Relaxed surfaces of AlAsO4 (I41md)

Miller indices refer to the conventional cell with roughly a = 6.2 Å, c = 5.6 Å. A slab's termination, or an adsorbate's site, needn't be the most stable one. Unless it was free, the lattice is the bulk crystal's, which may come from another functional.

A (100) slab (12 Al, 12 As and 48 O atoms), relaxed in r2SCAN+rVV10 with the first 24 atoms held:
72
Lattice="5.6551 0 0 0 6.1487 0 0 0 31.6992" pbc="T T F"
O 1.489 0 13.138
O 4.227 0 13.109
As 2.93 0 14.312
Al 5.647 0 14.312
O 2.902 1.9 14.312
O 5.64 1.871 14.312
Al 1.406 3.074 14.312
As 4.344 3.074 14.312
O 2.902 4.248 14.312
O 5.64 4.278 14.312
O 1.489 0 15.486
O 4.227 0 15.516
O 1.399 3.074 16.183
O 4.316 3.074 16.213
As 1.516 0 17.387
Al 4.233 0 17.387
O 0.075 1.174 17.387
O 2.813 1.204 17.387
As 0.103 3.074 17.387
Al 2.82 3.074 17.387
O 2.813 4.945 17.387
O 0.075 4.975 17.387
O 1.399 3.074 18.59
O 4.316 3.074 18.561
O 4.315 0 6.829
O 1.598 0 7
As 3.03 0 7.925
Al 0.065 0 8.008
O 0.028 1.923 7.996
O 2.957 1.948 8.043
O 0.028 4.226 7.996
O 2.957 4.201 8.043
Al 1.463 3.074 8.283
As 4.368 3.074 8.307
O 4.245 0 9.283
O 1.439 0 9.381
O 1.395 3.074 10.063
O 4.327 3.074 10.07
As 1.515 0 11.159
Al 4.228 0 11.194
O 2.822 1.214 11.224
O 2.822 4.935 11.224
O 0.052 1.201 11.258
As 0.11 3.074 11.307
Al 2.821 3.074 11.279
O 0.052 4.948 11.258
O 4.315 3.074 12.415
O 1.415 3.074 12.464
O 4.243 0 19.236
O 1.487 0 19.285
As 2.938 0 20.393
Al 5.649 0 20.421
O 2.879 1.874 20.441
O 2.879 4.275 20.441
O 5.65 1.86 20.476
Al 1.4 3.074 20.505
As 4.342 3.074 20.54
O 5.65 4.288 20.476
O 1.5 0 21.629
O 4.223 0 21.636
O 4.266 3.074 22.319
O 1.418 3.074 22.416
As 1.54 0 23.392
Al 4.291 0 23.416
O 0.13 1.126 23.657
O 2.855 1.152 23.703
Al 2.893 3.074 23.691
O 0.13 5.022 23.657
O 2.855 4.997 23.703
As 0.202 3.074 23.774
O 4.426 3.074 24.699
O 1.487 3.074 24.87
